Relaxed point defects in Ba3ScBi3 (Cmce)

Each is one defect in a periodic cell, named by the atoms that it adds and removes. Nearby atoms may have rearranged, and its site needn't be the most stable one. Unless it was free, the lattice is the bulk crystal's, which may come from another functional.

One Sc vacancy (Ba36Bi36Sc11, net moment 2.2 μB), relaxed in r2SCAN+rVV10:
83
Lattice="0 0 -14.4951 10.8779 11.2221 0 21.7559 0 -14.4951" pbc="T T T"
Ba 25.609 6.073 -27.06
Ba 28.807 9.822 -27.076
Ba 21.768 1.327 -26.738
Ba 21.762 5.102 -24.045
Ba 17.914 2.368 -23.655
Ba 25.601 9.819 -23.686
Bi 25.259 5.93 -23.495
Bi 29.149 9.68 -23.514
Bi 21.747 1.69 -23.225
Sc 19.913 7.496 -21.758
Sc 23.603 7.479 -21.752
Sc 19.914 0 -21.743
Bi 21.75 5.834 -20.255
Bi 10.888 2.13 -20.169
Bi 18.271 1.542 -19.971
Bi 14.381 5.292 -19.99
Bi 18.285 9.024 -19.962
Bi 25.242 9.018 -19.975
Ba 14.723 1.403 -19.799
Ba 25.6 5.125 -19.822
Ba 17.918 5.166 -19.804
Ba 28.792 8.854 -19.83
Ba 21.748 2.452 -19.48
Ba 21.763 9.934 -19.532
Ba 21.75 6.284 -16.736
Ba 10.751 2.242 -16.575
Ba 17.929 1.4 -16.41
Ba 14.731 5.149 -16.425
Ba 25.631 8.881 -16.415
Bi 14.399 1.576 -16.264
Bi 18.28 5.338 -16.264
Bi 25.215 5.298 -16.283
Bi 29.169 8.994 -16.272
Ba 18.07 9.086 -16.306
Bi 7.311 1.472 -16.235
Bi 14.385 8.981 -16.245
Bi 21.738 2.075 -15.972
Bi 10.881 5.737 -15.955
Bi 21.749 9.723 -16.003
Sc 12.796 0 -14.495
Sc 19.919 3.788 -14.499
Sc 23.584 3.769 -14.502
Sc 9.041 7.435 -14.491
Sc 12.706 7.453 -14.488
Bi 10.871 1.499 -12.988
Bi 21.758 5.485 -13.035
Bi 10.86 9.148 -13.018
Bi 18.189 9.751 -12.755
Ba 7.192 2.136 -12.684
Bi 3.508 2.241 -12.746
Bi 18.291 2.228 -12.719
Bi 7.402 5.884 -12.727
Bi 14.337 5.924 -12.708
Bi 25.277 9.646 -12.726
Ba 14.753 2.341 -12.575
Ba 17.874 6.134 -12.608
Ba 14.664 9.849 -12.577
Ba 21.629 8.98 -12.415
Ba 10.872 4.938 -12.254
Ba 10.885 1.288 -9.458
Ba 10.871 8.77 -9.51
Ba 3.867 2.342 -9.197
Ba 7.04 6.056 -9.187
Ba 14.722 6.097 -9.169
Ba 17.886 9.833 -9.181
Bi 7.407 2.198 -9.029
Bi 14.364 2.205 -9.015
Bi 18.264 5.965 -9.038
Bi 14.346 9.687 -9.012
Bi 21.766 9.093 -8.821
Bi 10.872 5.388 -8.735
Sc 1.825 0 -7.248
Sc 9.035 3.726 -7.232
Sc 12.725 3.743 -7.238
Bi 10.869 9.532 -5.765
Bi 3.468 1.535 -5.483
Bi 7.386 5.258 -5.457
Ba 7.008 1.389 -5.314
Ba 14.744 8.88 -5.298
Ba 10.884 6.12 -4.945
Ba 10.89 9.895 -2.253
Ba 3.786 1.373 -1.918
Ba 6.996 5.088 -1.888

Sn in place of one Sc atom (Ba48Bi48Sc15Sn, charge +1), relaxed in r2SCAN+rVV10:
112
Lattice="0 -14.9628 0 0 -7.4814 14.4951 -21.7559 0 0" pbc="T T T"
Sc -19.909 -11.217 0.006
Sc -1.84 -11.22 0.001
Sc -12.701 -7.479 0.003
Sc -9.022 -7.481 0.002
Sc -1.84 -3.743 0.002
Sc -9.051 0 0.001
Bi -10.89 -13.305 1.537
Bi -21.752 -9.556 1.493
Bi -10.869 -5.81 1.492
Bi -21.752 -2.076 1.49
Bi -18.259 -12.763 1.766
Bi -3.47 -12.771 1.772
Bi -14.359 -9.034 1.762
Bi -7.399 -9.044 1.767
Bi -18.255 -5.271 1.766
Bi -3.487 -5.278 1.769
Bi -14.396 -1.597 1.787
Bi -7.412 -1.54 1.762
Ba -14.726 -12.628 1.9
Ba -6.962 -12.621 1.899
Ba -17.913 -8.878 1.923
Ba -3.849 -8.869 1.92
Ba -14.731 -5.223 1.909
Ba -7.025 -5.137 1.928
Ba -17.979 -1.367 1.916
Ba -3.845 -1.398 1.924
Ba -10.911 -2.418 2.245
Ba -0.002 -13.647 2.266
Ba -10.881 -9.873 2.267
Ba 0 -6.166 2.264
Ba -0.009 -17.379 4.99
Ba 0 -9.891 4.992
Ba -10.873 -6.145 4.986
Ba -10.883 -13.66 5.067
Ba -7.027 -16.343 5.324
Ba -17.918 -12.595 5.321
Ba -3.846 -12.6 5.329
Ba -14.729 -8.866 5.315
Ba -7.027 -8.859 5.321
Ba -17.915 -5.113 5.317
Ba -3.846 -5.12 5.327
Ba -14.734 -16.307 5.389
Bi -7.404 -12.736 5.447
Bi -14.37 -5.245 5.45
Bi -18.259 -16.485 5.463
Bi -3.497 -16.484 5.473
Bi -14.372 -12.736 5.461
Bi -18.258 -8.999 5.475
Bi -3.495 -9.003 5.476
Bi -7.385 -5.267 5.48
Bi -10.88 -17.039 5.752
Bi 0.001 -13.278 5.768
Bi -10.884 -9.54 5.763
Bi -21.752 -5.8 5.77
Sc -19.91 -14.962 7.243
Sc -1.844 -14.962 7.246
Sc -12.727 -11.222 7.249
Sc -9.036 -11.222 7.249
Sc -1.842 -7.482 7.25
Sc -12.721 -3.74 7.247
Sc -9.031 -3.741 7.25
Sc -19.908 -7.482 7.253
Bi -21.753 -16.643 8.726
Bi -10.884 -12.904 8.734
Bi -21.753 -9.165 8.729
Bi -10.883 -5.405 8.745
Bi -14.368 -17.197 9.047
Bi -7.384 -17.178 9.018
Bi -18.259 -13.444 9.02
Bi -3.494 -13.44 9.022
Bi -14.37 -9.707 9.037
Bi -7.401 -9.708 9.049
Bi -18.256 -5.958 9.031
Bi -3.494 -5.959 9.024
Ba -14.731 -6.137 9.107
Ba -17.914 -17.331 9.178
Ba -3.845 -17.325 9.171
Ba -14.73 -13.577 9.183
Ba -7.026 -13.584 9.176
Ba -17.917 -9.848 9.174
Ba -3.844 -9.843 9.168
Ba -7.025 -6.101 9.173
Ba -10.879 -8.783 9.432
Ba -10.872 -16.298 9.51
Ba -0.001 -12.551 9.504
Ba -0.005 -5.065 9.506
Ba 0 -16.279 12.232
Ba -10.884 -12.572 12.229
Ba -0.003 -8.795 12.231
Ba -10.904 -20.022 12.251
Ba -17.978 -21.076 12.581
Ba -3.844 -21.046 12.573
Ba -7.025 -17.305 12.571
Ba -14.728 -17.217 12.588
Ba -17.915 -13.565 12.573
Ba -3.849 -13.575 12.577
Ba -14.728 -9.815 12.596
Ba -6.963 -9.822 12.599
Bi -7.412 -20.902 12.735
Bi -14.393 -20.842 12.709
Bi -18.253 -17.171 12.73
Bi -3.487 -17.165 12.728
Bi -14.361 -13.408 12.738
Bi -7.399 -13.4 12.73
Bi -18.261 -9.679 12.73
Bi -3.471 -9.674 12.725
Bi -21.752 -20.366 13.006
Bi -10.871 -16.63 13.006
Bi -21.753 -12.888 13.003
Bi -10.887 -9.141 12.959
Sc -19.91 -11.226 14.491
Sn -12.737 -7.482 14.494

Sn in place of one Sc atom (Ba48Bi48Sc15Sn, charge -1), relaxed in r2SCAN+rVV10:
112
Lattice="0 -14.9628 0 0 -7.4814 14.4951 -21.7559 0 0" pbc="T T T"
Sn -12.743 -14.95 -0.001
Sc -1.847 -11.221 0.001
Sc -12.732 -7.473 0.003
Sc -9.048 -7.47 0.001
Sc -19.916 -3.744 0.001
Sc -1.852 -3.74 -0.001
Bi -10.74 -13.295 1.549
Bi -0.007 -9.561 1.492
Bi -10.885 -5.785 1.483
Bi -0.014 -2.08 1.498
Bi -18.258 -12.753 1.766
Bi -3.464 -12.774 1.78
Ba -14.678 -12.735 1.833
Bi -14.36 -9.062 1.759
Bi -7.399 -9.016 1.768
Bi -18.295 -5.313 1.757
Bi -3.503 -5.283 1.763
Bi -7.373 -1.565 1.773
Ba -6.986 -12.603 1.918
Ba -17.89 -8.896 1.914
Ba -3.856 -8.868 1.915
Ba -14.746 -5.167 1.926
Ba -7.056 -5.125 1.926
Bi -14.512 -1.676 1.912
Ba -17.954 -1.399 1.934
Ba -3.855 -1.393 1.924
Ba -10.978 -2.341 2.179
Ba -21.739 -13.646 2.254
Ba -10.899 -9.908 2.263
Ba -0.008 -6.172 2.252
Ba -0.013 -17.377 4.999
Ba -10.886 -13.652 5.028
Ba -0.003 -9.901 4.983
Ba -10.883 -6.13 4.978
Ba -7.046 -16.343 5.307
Ba -17.893 -12.612 5.312
Ba -3.851 -12.604 5.327
Ba -14.72 -8.88 5.313
Ba -7.04 -8.856 5.32
Ba -17.896 -5.109 5.301
Ba -3.856 -5.117 5.321
Ba -14.754 -16.334 5.366
Bi -18.295 -16.495 5.499
Bi -3.502 -16.485 5.48
Bi -14.366 -12.731 5.456
Bi -7.386 -12.742 5.472
Bi -18.263 -9.012 5.471
Bi -3.497 -9.011 5.469
Bi -14.364 -5.287 5.486
Bi -7.381 -5.277 5.486
Bi -10.87 -17.055 5.719
Bi -0.01 -13.282 5.768
Bi -10.876 -9.53 5.764
Bi -0.01 -5.801 5.752
Sc -12.719 -18.697 7.243
Sc -9.035 -18.698 7.245
Sc -12.722 -11.219 7.249
Sc -9.035 -11.217 7.247
Sc -19.922 -7.485 7.23
Sc -1.848 -7.481 7.238
Sc -19.927 -14.958 7.266
Sc -1.853 -14.961 7.256
Bi -0.017 -16.642 8.743
Bi -10.874 -12.906 8.73
Bi -0.008 -9.16 8.727
Bi -10.871 -5.377 8.769
Bi -14.363 -17.152 9.009
Bi -7.381 -17.162 9.008
Bi -18.265 -13.431 9.023
Bi -3.499 -13.431 9.028
Bi -14.363 -9.709 9.045
Bi -7.388 -9.692 9.022
Bi -3.496 -5.955 9.014
Bi -18.288 -5.949 8.996
Ba -14.748 -6.107 9.12
Ba -17.895 -17.332 9.189
Ba -3.856 -17.325 9.177
Ba -14.721 -13.561 9.181
Ba -7.042 -13.58 9.172
Ba -17.891 -9.83 9.183
Ba -3.852 -9.837 9.168
Ba -7.043 -6.092 9.183
Ba -10.883 -16.305 9.513
Ba -0.006 -12.542 9.511
Ba -10.886 -8.777 9.464
Ba -0.007 -5.066 9.496
Ba -0.004 -16.273 12.242
Ba -10.902 -12.521 12.23
Ba -21.741 -8.796 12.24
Ba -10.959 -20.079 12.309
Ba -17.94 -21.045 12.563
Ba -3.851 -21.049 12.569
Bi -14.492 -20.763 12.576
Ba -14.741 -17.266 12.573
Ba -7.054 -17.304 12.571
Ba -3.859 -13.573 12.58
Ba -17.892 -13.549 12.582
Ba -6.99 -9.83 12.576
Bi -7.368 -20.865 12.717
Bi -3.5 -17.158 12.735
Bi -18.29 -17.132 12.736
Bi -14.363 -13.375 12.737
Bi -7.402 -13.412 12.724
Bi -18.261 -9.689 12.73
Ba -14.683 -9.708 12.667
Bi -3.467 -9.667 12.715
Bi -10.753 -9.129 12.945
Bi -0.01 -20.362 12.996
Bi -10.883 -16.636 13.011
Bi -0.013 -12.884 13.003
Sc -8.959 -22.436 14.492
Sc -19.912 -18.701 14.493

Mg in place of one Sc atom (Ba24Bi24MgSc7, charge +1), loosely relaxed in r2SCAN+rVV10:
56
Lattice="10.8779 -3.7407 0 0 -14.9628 0 0 -7.4814 -14.4951" pbc="T T T"
Mg 9.412 -22.428 -14.487
Sc 1.88 -18.701 -14.483
Bi 7.199 -23.593 -13.155
Bi 0.006 -9.496 -13.043
Bi 0.15 -16.977 -12.94
Bi 3.529 -20.214 -12.7
Bi 7.422 -16.43 -12.682
Bi 3.495 -12.725 -12.721
Ba 6.988 -12.622 -12.672
Ba 3.865 -16.339 -12.557
Ba 3.72 -8.823 -12.591
Ba 7.15 -19.984 -12.466
Ba 0.01 -21.04 -12.302
Ba 0.045 -13.614 -12.221
Ba 0.047 -17.385 -9.467
Ba 10.852 -13.624 -9.534
Ba 3.851 -20.078 -9.163
Ba 3.827 -12.589 -9.181
Ba 6.978 -8.835 -9.156
Ba 7.044 -16.319 -9.144
Bi 7.363 -12.679 -9.104
Bi 7.397 -20.258 -8.975
Bi 3.523 -16.482 -9.009
Bi 3.47 -9.006 -9.031
Bi 10.834 -9.567 -8.774
Bi 0.02 -13.279 -8.725
Sc 9.006 -11.215 -7.252
Sc 1.813 -7.483 -7.257
Sc 9.061 -18.705 -7.246
Sc 1.869 -14.965 -7.24
Bi 0.016 -16.649 -5.769
Bi 10.831 -12.873 -5.727
Bi 7.399 -17.156 -5.509
Bi 3.513 -13.428 -5.467
Bi 3.482 -5.97 -5.496
Ba 6.997 -13.603 -5.355
Bi 7.366 -9.753 -5.4
Ba 3.853 -17.348 -5.338
Ba 3.83 -9.839 -5.317
Ba 7.027 -6.117 -5.339
Ba 0.032 -12.538 -5.025
Ba 10.877 -8.821 -4.967
Ba 0.028 -1.363 -2.286
Ba 0.02 -8.868 -2.186
Ba 7.162 -17.423 -2.016
Ba 3.739 -13.649 -1.922
Ba 3.844 -6.093 -1.942
Ba 6.992 -9.809 -1.828
Bi 3.501 -9.669 -1.78
Bi 7.4 -6.008 -1.799
Bi 3.525 -2.275 -1.802
Bi 0.126 -12.947 -1.537
Bi 10.873 -9.206 -1.47
Bi 7.197 -13.807 -1.319
Sc 9.075 -7.482 -0.002
Sc 1.845 -3.747 -0.023

Mg in place of one Sc atom (Ba24Bi24MgSc7, atomic moments summing to 0.6 μB), loosely relaxed in r2SCAN+rVV10:
56
Lattice="10.8779 -3.7407 0 0 -14.9628 0 0 -7.4814 -14.4951" pbc="T T T"
Mg 9.13 -22.446 -14.493
Sc 9.034 -14.964 -14.49
Bi 0.046 -17.029 -12.959
Bi 10.875 -13.284 -13.004
Bi 3.506 -20.235 -12.751
Bi 7.366 -23.955 -12.744
Bi 7.389 -16.529 -12.726
Bi 3.481 -12.757 -12.723
Ba 7.111 -20.153 -12.577
Ba 3.841 -16.358 -12.571
Ba 7.01 -12.647 -12.595
Ba 3.817 -8.873 -12.58
Ba 10.839 -24.805 -12.321
Ba 0.002 -13.644 -12.24
Ba 0.009 -17.385 -9.47
Ba 0.011 -9.888 -9.504
Ba 3.862 -20.096 -9.182
Ba 7.037 -16.37 -9.169
Ba 3.842 -12.612 -9.166
Ba 7.021 -8.849 -9.157
Bi 7.401 -20.235 -9.038
Bi 3.502 -16.494 -9.016
Bi 7.381 -12.745 -9.029
Bi 3.492 -9.017 -9.018
Bi 0.001 -5.837 -8.773
Bi 0.005 -13.286 -8.732
Sc 9.039 -18.704 -7.245
Sc 1.852 -14.965 -7.248
Sc 9.034 -11.22 -7.247
Sc 1.844 -7.484 -7.249
Bi 0.007 -16.64 -5.761
Bi 10.875 -12.868 -5.724
Bi 7.404 -17.17 -5.453
Bi 3.503 -13.426 -5.486
Bi 7.386 -9.698 -5.459
Bi 3.499 -5.95 -5.483
Ba 3.863 -17.317 -5.321
Ba 7.027 -13.579 -5.335
Ba 3.846 -9.827 -5.332
Ba 7.037 -6.074 -5.318
Ba 0.01 -12.538 -5.02
Ba 0.012 -5.078 -4.992
Ba 10.874 -5.07 -2.254
Ba 10.829 -12.597 -2.178
Ba 7.104 -17.257 -1.896
Ba 3.783 -13.579 -1.934
Ba 7.003 -9.787 -1.892
Ba 3.845 -6.062 -1.919
Bi 3.466 -9.666 -1.772
Bi 7.384 -5.924 -1.758
Bi 3.503 -2.207 -1.767
Bi 7.343 -13.46 -1.733
Bi 0.038 -12.905 -1.535
Bi 10.873 -9.157 -1.492
Sc 1.805 -11.22 -0.008
Sc 1.836 -3.739 -0.003

Mg in place of one Sc atom (Ba48Bi48MgSc15, charge -1), relaxed in r2SCAN+rVV10:
112
Lattice="0 -14.9628 0 0 -7.4814 14.4951 -21.7559 0 0" pbc="T T T"
Sc -12.732 -7.48 0.001
Sc -9.041 -7.481 -0.001
Sc -19.907 -3.74 0.005
Sc -1.852 -3.739 0.002
Mg -12.676 0.001 0
Sc -9.076 0 -0.001
Bi -10.852 -13.29 1.519
Bi -0.005 -9.564 1.489
Bi -10.88 -5.808 1.488
Bi -0.006 -2.079 1.493
Bi -18.264 -12.76 1.763
Bi -3.493 -12.767 1.768
Ba -14.665 -12.72 1.848
Bi -14.362 -9.051 1.761
Bi -7.393 -9.024 1.765
Bi -18.277 -5.295 1.775
Bi -3.496 -5.288 1.768
Bi -14.389 -1.555 1.778
Bi -7.401 -1.549 1.765
Ba -7.056 -12.633 1.908
Ba -17.886 -8.891 1.914
Ba -3.864 -8.877 1.915
Ba -14.725 -5.117 1.913
Ba -7.052 -5.119 1.921
Ba -17.892 -1.394 1.913
Ba -3.874 -1.395 1.915
Ba -10.952 -2.371 2.188
Ba 0.002 -13.649 2.254
Ba -10.888 -9.921 2.259
Ba -0.005 -6.174 2.256
Ba -0.007 -17.376 4.987
Ba -10.877 -13.649 4.99
Ba -0.002 -9.897 4.986
Ba -10.88 -6.139 4.981
Ba -14.715 -16.333 5.303
Ba -7.052 -16.347 5.304
Ba -17.888 -12.607 5.308
Ba -3.856 -12.604 5.318
Ba -14.718 -8.872 5.313
Ba -7.04 -8.861 5.318
Ba -17.9 -5.124 5.325
Ba -3.859 -5.121 5.322
Bi -18.267 -16.491 5.474
Bi -3.501 -16.487 5.475
Bi -14.364 -12.743 5.467
Bi -7.383 -12.747 5.477
Bi -18.265 -9.009 5.475
Bi -3.494 -9.009 5.472
Bi -14.374 -5.273 5.481
Bi -7.387 -5.275 5.483
Bi -10.88 -17.045 5.739
Bi -0.003 -13.282 5.764
Bi -10.875 -9.532 5.768
Bi -0.001 -5.8 5.765
Sc -19.911 -14.963 7.246
Sc -1.848 -14.964 7.248
Sc -12.72 -11.222 7.247
Sc -9.036 -11.223 7.247
Sc -19.911 -7.482 7.25
Sc -1.848 -7.48 7.247
Sc -12.727 -3.74 7.247
Sc -9.04 -3.741 7.247
Bi -0.002 -16.644 8.73
Bi -10.875 -12.912 8.727
Bi -0.003 -9.162 8.731
Bi -10.881 -5.399 8.756
Bi -14.373 -17.17 9.015
Bi -7.385 -17.169 9.01
Bi -18.263 -13.436 9.018
Bi -3.492 -13.435 9.024
Bi -14.362 -9.7 9.03
Bi -7.381 -9.699 9.016
Bi -18.265 -5.953 9.02
Bi -3.499 -5.956 9.021
Ba -17.9 -17.32 9.17
Ba -3.858 -17.323 9.174
Ba -14.717 -13.571 9.182
Ba -7.038 -13.584 9.175
Ba -17.886 -9.836 9.186
Ba -3.855 -9.841 9.178
Ba -14.713 -6.11 9.194
Ba -7.051 -6.098 9.189
Ba -10.879 -16.306 9.514
Ba -0.001 -12.547 9.508
Ba -10.873 -8.796 9.504
Ba -0.006 -5.068 9.508
Ba -0.007 -16.27 12.238
Ba -10.887 -12.524 12.235
Ba -21.753 -8.795 12.241
Ba -10.953 -20.072 12.307
Ba -3.875 -21.05 12.58
Ba -17.892 -21.05 12.583
Ba -14.725 -17.325 12.582
Ba -7.053 -17.326 12.573
Ba -17.886 -13.553 12.58
Ba -3.864 -13.567 12.58
Ba -7.055 -9.813 12.585
Ba -14.664 -9.722 12.648
Bi -14.389 -20.888 12.719
Bi -7.402 -20.895 12.728
Bi -3.497 -17.155 12.727
Bi -18.278 -17.148 12.72
Bi -14.362 -13.392 12.734
Bi -7.392 -13.42 12.728
Bi -18.263 -9.683 12.731
Bi -3.492 -9.677 12.727
Bi -0.008 -20.366 13.002
Bi -10.881 -16.635 13.007
Bi -0.004 -12.88 13.005
Bi -10.853 -9.155 12.975
Sc -19.909 -18.704 14.49
Sc -1.853 -18.705 14.493

Ag in place of one Sc atom (AgBa24Bi24Sc7, charge -2), relaxed in r2SCAN+rVV10:
56
Lattice="10.8779 -3.7407 0 0 -14.9628 0 0 -7.4814 -14.4951" pbc="T T T"
Sc 9.016 -14.965 -14.491
Sc 1.829 -11.22 -14.488
Bi 10.86 -13.268 -13.011
Bi 0.062 -17.037 -12.921
Bi 7.318 -24.007 -12.692
Ba 7.149 -20.317 -12.704
Bi 3.494 -20.239 -12.741
Bi 7.387 -16.553 -12.737
Bi 3.461 -12.784 -12.716
Ba 3.839 -16.406 -12.58
Ba 7.004 -12.594 -12.594
Ba 3.82 -8.852 -12.574
Ba 10.74 -24.727 -12.407
Ba 10.859 -17.414 -12.249
Ba 0.025 -17.411 -9.471
Ba 0.007 -9.873 -9.526
Ba 3.874 -20.11 -9.223
Ba 7.046 -16.379 -9.195
Ba 3.859 -12.617 -9.173
Ba 7.036 -8.868 -9.194
Bi 7.411 -20.237 -9.035
Bi 3.514 -16.51 -9.005
Bi 7.393 -12.781 -9.014
Bi 3.497 -9.038 -8.999
Bi 0.008 -5.87 -8.799
Bi 0.02 -13.282 -8.736
Sc 9.051 -18.708 -7.25
Sc 1.859 -14.97 -7.246
Sc 9.032 -11.221 -7.247
Sc 1.856 -7.474 -7.246
Bi 0.02 -16.649 -5.757
Bi 0.009 -9.086 -5.693
Bi 7.42 -17.168 -5.465
Bi 3.505 -13.42 -5.491
Bi 7.387 -9.663 -5.483
Bi 3.509 -5.921 -5.492
Ba 3.889 -17.305 -5.295
Ba 7.037 -13.57 -5.298
Ba 3.839 -9.818 -5.297
Ba 7.041 -6.065 -5.304
Ba 0.014 -12.509 -5.017
Ba 0.01 -5.091 -4.966
Ba 0 -1.301 -2.245
Ba 10.727 -12.662 -2.093
Ba 3.818 -13.551 -1.913
Ba 6.989 -9.845 -1.904
Ba 3.846 -6.078 -1.914
Ba 7.164 -17.088 -1.795
Bi 7.323 -13.393 -1.801
Bi 3.456 -9.648 -1.773
Bi 7.39 -5.895 -1.76
Bi 3.509 -2.22 -1.755
Bi 0.048 -12.897 -1.569
Bi 10.871 -9.167 -1.482
Ag 9.125 -14.957 -0.002
Sc 1.784 -11.223 -0.007

Ag in place of one Sc atom (AgBa24Bi24Sc7), loosely relaxed in r2SCAN+rVV10:
56
Lattice="10.8779 -3.7407 0 0 -14.9628 0 0 -7.4814 -14.4951" pbc="T T T"
Ag 9.204 -22.424 -14.491
Sc 1.766 -18.693 -14.494
Sc 9.026 -14.958 -14.485
Bi 10.857 -13.244 -13.026
Bi 0.051 -17.002 -12.927
Bi 7.35 -23.903 -12.789
Bi 3.493 -20.213 -12.752
Bi 7.389 -16.509 -12.7
Bi 3.467 -12.737 -12.714
Ba 7.157 -20.196 -12.616
Ba 3.823 -16.367 -12.557
Ba 6.994 -12.609 -12.607
Ba 3.788 -8.836 -12.592
Ba 10.781 -24.771 -12.323
Ba 10.872 -17.367 -12.207
Ba 0.02 -17.39 -9.454
Ba 10.864 -13.606 -9.532
Ba 3.858 -20.086 -9.194
Ba 7.029 -16.352 -9.16
Ba 3.828 -12.597 -9.167
Ba 7.01 -8.841 -9.155
Bi 7.4 -20.226 -9.02
Bi 3.5 -16.489 -8.997
Bi 7.363 -12.733 -9.039
Bi 3.478 -9.006 -9.02
Bi 10.85 -9.578 -8.771
Bi 0.007 -13.256 -8.696
Sc 1.825 -7.474 -7.252
Sc 9.044 -18.699 -7.229
Sc 1.855 -14.963 -7.227
Sc 9.006 -11.209 -7.238
Bi 0.004 -16.667 -5.777
Bi 10.853 -12.85 -5.718
Bi 3.501 -13.414 -5.475
Bi 3.492 -5.949 -5.488
Bi 7.412 -17.163 -5.436
Bi 7.369 -9.7 -5.42
Ba 3.87 -17.316 -5.311
Ba 7.019 -13.568 -5.316
Ba 3.828 -9.814 -5.317
Ba 7.03 -6.078 -5.301
Ba 0.021 -12.518 -5.021
Ba 0 -5.094 -4.957
Ba 10.864 -5.069 -2.281
Ba 10.758 -12.609 -2.162
Ba 7.16 -17.196 -1.852
Ba 3.745 -13.586 -1.906
Ba 3.829 -6.058 -1.915
Ba 6.971 -9.811 -1.846
Bi 3.434 -9.654 -1.758
Bi 7.369 -5.922 -1.758
Bi 3.506 -2.228 -1.77
Bi 7.31 -13.477 -1.655
Bi 0.035 -12.914 -1.549
Bi 10.855 -9.174 -1.463
Sc 1.817 -3.724 0

Ag in place of one Sc atom (AgBa24Bi24Sc7, charge +2), relaxed in r2SCAN+rVV10:
56
Lattice="10.8779 -3.7407 0 0 -14.9628 0 0 -7.4814 -14.4951" pbc="T T T"
Sc 1.663 -18.673 -14.428
Bi 6.279 -23.222 -14.275
Sc 2.029 -11.185 -14.3
Bi 0.02 -9.497 -12.98
Bi 10.657 -20.823 -12.91
Bi 7.445 -16.514 -12.824
Ba 7.029 -12.811 -12.685
Ba 7.07 -20.061 -12.636
Bi 3.567 -12.769 -12.572
Bi 3.326 -20.089 -12.548
Ba 3.816 -16.416 -12.484
Ba 10.712 -24.701 -12.341
Ba 0.06 -13.704 -12.219
Ba 3.484 -8.625 -12.228
Ba 0.147 -17.454 -9.456
Ba 0.035 -9.907 -9.446
Ba 7.118 -16.357 -9.267
Bi 7.465 -20.358 -9.117
Bi 7.429 -12.705 -9.134
Ba 3.882 -12.625 -9.057
Ba 3.941 -20.039 -9.048
Bi 3.602 -16.466 -8.919
Ba 7.001 -8.915 -8.926
Bi 10.852 -9.639 -8.778
Bi 3.535 -9.042 -8.814
Bi 0.067 -13.326 -8.75
Sc 9.081 -18.784 -7.343
Sc 1.876 -14.98 -7.195
Sc 9.046 -11.279 -7.212
Sc 1.839 -7.436 -7.167
Bi 7.361 -17.171 -5.752
Bi 10.876 -20.378 -5.715
Bi 0.001 -9.111 -5.648
Ba 6.938 -13.638 -5.442
Bi 7.349 -9.812 -5.383
Ba 7.032 -6.142 -5.384
Bi 3.481 -5.897 -5.382
Ba 3.901 -17.281 -5.267
Bi 3.453 -13.447 -5.349
Ba 3.76 -9.852 -5.18
Ba 10.874 -16.269 -5.072
Ba 10.823 -8.821 -4.966
Ba 7.586 -17.53 -2.37
Ba 0.263 -1.404 -2.229
Ba 10.768 -12.553 -2.109
Ba 6.887 -9.786 -1.868
Ba 3.96 -6.11 -1.857
Bi 7.563 -6.064 -1.858
Bi 7.234 -13.58 -1.79
Ba 3.738 -13.453 -1.785
Bi 0.099 -13.009 -1.56
Bi 3.396 -9.626 -1.632
Bi 0.329 -5.334 -1.477
Bi 3.975 -2.169 -1.505
Ag 9.206 -15.01 -0.212
Sc 9.203 -7.53 -0.046

Ag in place of one Sc atom (AgBa24Bi24Sc7, charge +4), relaxed in r2SCAN+rVV10:
56
Lattice="10.8779 -3.7407 0 0 -14.9628 0 0 -7.4814 -14.4951" pbc="T T T"
Sc 1.953 -11.185 -14.405
Bi 5.504 -22.543 -14.261
Bi 0.014 -9.573 -12.917
Bi 3.626 -20.434 -12.812
Bi 0.102 -17.219 -12.766
Bi 7.502 -16.557 -12.742
Bi 3.595 -12.772 -12.715
Ba 3.902 -16.437 -12.55
Ba 7.42 -20.029 -12.481
Ba 7.061 -12.933 -12.535
Ba 10.842 -24.798 -12.403
Ba 0.144 -13.702 -12.22
Ba 3.415 -9.102 -12.06
Ba 10.838 -13.697 -9.37
Ba 0.058 -17.519 -9.305
Ba 7.075 -16.405 -9.158
Ba 3.929 -20.164 -9.106
Ba 3.865 -12.701 -9.143
Bi 7.424 -20.359 -8.994
Bi 3.541 -16.593 -9.02
Bi 7.391 -12.725 -9.033
Ba 6.977 -8.921 -8.86
Bi 0.024 -5.988 -8.871
Bi 0.01 -13.378 -8.772
Bi 3.512 -9.138 -8.742
Sc 9.07 -18.779 -7.255
Sc 1.86 -15.033 -7.291
Sc 9.061 -11.245 -7.211
Sc 1.83 -7.474 -7.145
Bi 0.045 -16.622 -5.681
Bi 7.405 -17.183 -5.559
Bi 3.518 -13.411 -5.629
Bi 10.857 -12.858 -5.633
Ba 7.004 -13.609 -5.418
Bi 7.416 -9.745 -5.371
Bi 3.517 -5.914 -5.427
Ba 3.898 -17.293 -5.344
Ba 7.067 -6.094 -5.26
Ba 3.854 -9.819 -5.237
Ba 0.029 -12.541 -5.135
Ba 0.01 -5.064 -5.011
Ba 3.618 -13.316 -2.256
Ba 0.021 -8.762 -2.166
Ba 0.069 -1.356 -2.216
Ba 7.368 -17.311 -2.122
Ba 6.982 -9.739 -1.871
Ba 3.942 -6.092 -1.89
Bi 7.215 -13.51 -1.664
Bi 3.468 -9.642 -1.68
Bi 7.489 -5.918 -1.695
Bi 3.727 -16.928 -1.596
Bi 0.021 -12.937 -1.593
Bi 0.227 -5.32 -1.522
Ag 9.375 -14.734 -0.239
Sc 1.768 -11.257 -0.033
Sc 9.162 -7.52 -0.009
